Relaxed point defects in TiO2 (I41/amd)

Each is one defect in a periodic cell, named by the atoms that it adds and removes. Nearby atoms may have rearranged, and its site needn't be the most stable one. Unless it was free, the lattice is the bulk crystal's, which may come from another functional.

One interstitial He atom (HeO36Ti18), relaxed in r2SCAN with the lattice free:
55
Lattice="-5.6494 -5.6822 4.8139 5.6495 -5.6822 4.8139 -22.5977 0 9.6278" pbc="T T T"
Ti 0.013 -1.002 1.17
O -1.852 -0.929 1.631
Ti -5.637 -0.969 3.591
O -5.637 -2.852 4.013
O -1.935 -2.886 4.039
O -5.637 -4.764 5.528
O -1.848 -4.764 5.609
Ti -1.884 -6.645 6.025
Ti 1.909 -6.645 6.025
Ti -9.39 -2.883 6.025
Ti -5.637 -2.844 5.984
O 0.013 -6.655 6.426
O -3.772 -6.612 6.445
O -11.286 -2.874 6.426
O -7.501 -2.917 6.445
He -5.637 -4.764 7.693
O -5.637 -6.855 8.031
O -9.398 -6.661 8.004
O -1.876 -6.661 8.004
O -13.175 -2.867 8.004
Ti -7.509 -6.685 8.445
Ti -3.764 -6.685 8.445
Ti -11.286 -2.877 8.405
Ti -15.063 -2.843 8.446
O -15.056 -4.764 8.848
O -11.286 -4.764 8.836
O -7.516 -4.764 8.848
O -3.689 -8.568 8.852
O -18.884 -0.96 8.853
O -3.776 -10.446 10.423
O -15.043 -6.669 10.42
O -11.286 -6.654 10.404
O -7.529 -6.669 10.42
O -18.828 -2.859 10.42
Ti -7.533 -8.565 10.839
Ti -18.814 -4.764 10.815
Ti -15.057 -4.764 10.815
Ti -11.286 -4.764 10.827
O -20.706 -4.764 11.248
O -16.936 -4.764 11.21
O -13.165 -4.764 11.248
O -9.422 -8.599 11.259
O -15.047 -8.549 12.818
O -11.286 -8.355 12.845
O -22.585 -4.764 12.829
O -18.81 -4.764 12.806
Ti -24.477 -4.764 13.239
Ti -20.693 -4.764 13.239
Ti -16.936 -4.764 13.239
Ti -13.159 -8.526 13.259
O -16.936 -6.676 13.641
O -20.637 -6.643 13.666
O -16.936 -8.556 15.218
O -20.693 -8.542 15.234
O -20.711 -10.446 17.62
